Relaxed structures from a DFT study of P on Cu's site at the coherent twin boundary on (111) in Cu (Fm-3m)

They can include metastable forms and reference structures, such as a clean host or a free molecule. Learned potentials proposed many of the starting structures, and made any amorphous part.

A guest at one site (Cu191P), relaxed in r2SCAN:
192
Lattice="7.5852 -4.3793 0 0 8.7586 0 0 0 33.0426" pbc="T T T"
Cu 5.039 -2.91 2.08
Cu 1.263 -0.729 2.063
Cu 3.788 -0.725 2.063
Cu 6.319 -0.737 2.063
Cu 0 1.458 2.063
Cu 2.546 1.47 2.08
Cu 5.064 1.461 2.063
Cu 1.267 3.643 2.063
Cu 3.797 3.655 2.063
Cu 6.322 3.65 2.063
Cu 0 5.819 2.08
Cu 2.521 5.84 2.063
Cu 6.321 -3.65 4.131
Cu 2.525 -1.458 4.126
Cu 5.055 -1.457 4.133
Cu 1.264 0.73 4.131
Cu 3.796 0.73 4.133
Cu 6.319 0.727 4.133
Cu 0 2.916 4.126
Cu 2.53 2.923 4.133
Cu 5.06 2.921 4.126
Cu 1.266 5.106 4.133
Cu 3.789 5.109 4.133
Cu 0 7.299 4.131
Cu 3.792 -2.189 6.19
Cu 6.321 -2.19 6.193
Cu 0 0 6.199
Cu 2.528 0 6.193
Cu 5.057 0 6.196
Cu 1.264 2.189 6.193
Cu 3.794 2.19 6.19
Cu 6.321 2.19 6.193
Cu 0 4.378 6.19
Cu 2.528 4.379 6.196
Cu 5.057 4.379 6.193
Cu 1.264 6.569 6.193
Cu 5.057 -2.919 8.261
Cu 1.265 -0.73 8.262
Cu 3.793 -0.731 8.26
Cu 6.322 -0.729 8.26
Cu 0 1.461 8.262
Cu 2.528 1.46 8.261
Cu 5.056 1.46 8.26
Cu 3.792 3.648 8.26
Cu 6.32 3.649 8.262
Cu 1.264 3.65 8.26
Cu 0 5.839 8.261
Cu 2.53 5.839 8.26
Cu 3.793 -2.19 10.329
Cu 6.321 -2.189 10.328
Cu 0 0 10.329
Cu 2.529 0 10.328
Cu 5.057 0 10.328
Cu 1.265 2.19 10.328
Cu 3.792 2.19 10.329
Cu 6.321 2.189 10.328
Cu 0 4.38 10.329
Cu 2.528 4.379 10.328
Cu 5.056 4.379 10.328
Cu 1.265 6.568 10.328
Cu 6.321 -3.649 12.39
Cu 2.529 -1.46 12.39
Cu 5.056 -1.46 12.391
Cu 1.264 0.73 12.39
Cu 3.793 0.73 12.391
Cu 6.321 0.729 12.391
Cu 0 2.92 12.39
Cu 2.529 2.92 12.391
Cu 5.056 2.919 12.39
Cu 1.264 5.109 12.391
Cu 3.792 5.11 12.391
Cu 0 7.299 12.39
Cu 5.056 -2.919 14.453
Cu 1.264 -0.73 14.452
Cu 3.792 -0.73 14.454
Cu 6.321 -0.73 14.454
Cu 0 1.46 14.452
Cu 2.529 1.46 14.453
Cu 5.057 1.46 14.454
Cu 1.264 3.649 14.454
Cu 3.793 3.649 14.454
Cu 6.321 3.649 14.452
Cu 0 5.839 14.453
Cu 2.529 5.839 14.454
Cu 3.793 -2.19 16.516
Cu 6.321 -2.19 16.516
Cu 0 0 16.516
Cu 2.528 0 16.516
Cu 5.057 0 16.516
Cu 1.264 2.189 16.516
Cu 3.793 2.19 16.516
Cu 6.321 2.19 16.516
Cu 0 4.379 16.516
Cu 2.528 4.379 16.516
Cu 5.057 4.379 16.516
Cu 1.264 6.569 16.516
Cu 6.321 -3.649 18.579
Cu 2.529 -1.46 18.579
Cu 5.057 -1.46 18.578
Cu 1.264 0.73 18.579
Cu 3.792 0.73 18.578
Cu 6.321 0.73 18.578
Cu 0 2.92 18.579
Cu 2.529 2.919 18.578
Cu 5.056 2.919 18.579
Cu 1.264 5.109 18.578
Cu 3.793 5.11 18.578
Cu 0 7.299 18.579
Cu 5.056 -2.919 20.641
Cu 1.264 -0.73 20.642
Cu 3.793 -0.73 20.64
Cu 6.321 -0.729 20.64
Cu 0 1.46 20.642
Cu 2.529 1.46 20.641
Cu 5.056 1.46 20.64
Cu 1.264 3.65 20.64
Cu 3.792 3.649 20.64
Cu 6.321 3.649 20.642
Cu 0 5.839 20.641
Cu 2.529 5.839 20.64
Cu 3.792 -2.19 22.702
Cu 6.321 -2.189 22.703
Cu 0 0 22.703
Cu 2.529 0 22.703
Cu 5.057 0 22.703
Cu 1.265 2.19 22.703
Cu 3.793 2.19 22.702
Cu 6.321 2.189 22.703
Cu 0 4.379 22.702
Cu 2.528 4.379 22.703
Cu 5.056 4.379 22.703
Cu 1.265 6.568 22.703
Cu 6.32 -3.649 24.769
Cu 2.528 -1.46 24.771
Cu 5.056 -1.46 24.771
Cu 1.265 0.73 24.769
Cu 3.793 0.731 24.771
Cu 6.322 0.729 24.771
Cu 0 2.92 24.771
Cu 2.53 2.919 24.771
Cu 5.057 2.919 24.771
Cu 1.264 5.108 24.771
Cu 3.792 5.11 24.771
Cu 0 7.298 24.769
Cu 3.794 -2.19 26.842
Cu 6.321 -2.19 26.838
Cu 0 0 26.832
Cu 2.528 0 26.838
Cu 5.057 0 26.835
Cu 1.264 2.189 26.838
Cu 3.792 2.189 26.842
Cu 6.321 2.19 26.838
Cu 0 4.38 26.842
Cu 2.528 4.379 26.835
Cu 5.057 4.379 26.838
Cu 1.264 6.57 26.838
Cu 5.06 -2.921 28.906
Cu 1.264 -0.73 28.901
Cu 3.796 -0.73 28.899
Cu 6.319 -0.727 28.899
Cu 0 1.46 28.901
Cu 2.525 1.458 28.906
Cu 5.055 1.457 28.899
Cu 3.789 3.649 28.899
Cu 6.321 3.65 28.901
Cu 1.266 3.653 28.899
Cu 0 5.843 28.906
Cu 2.53 5.836 28.899
Cu 6.322 -3.65 30.968
Cu 2.546 -1.47 30.951
Cu 5.064 -1.461 30.968
Cu 1.263 0.729 30.968
Cu 3.788 0.725 30.968
Cu 6.319 0.737 30.968
Cu 0 2.94 30.951
Cu 2.521 2.918 30.968
Cu 5.039 2.91 30.951
Cu 1.267 5.116 30.968
Cu 3.797 5.104 30.968
Cu 0 7.301 30.968
Cu 3.793 -2.19 33.037
Cu 6.322 -2.191 33.037
P 0 0 33.037
Cu 2.527 0 33.037
Cu 5.057 0 33.037
Cu 1.264 2.188 33.037
Cu 3.793 2.19 33.037
Cu 6.322 2.191 33.037
Cu 0 4.379 33.037
Cu 2.528 4.379 33.037
Cu 5.058 4.379 33.037
Cu 1.264 6.57 33.037
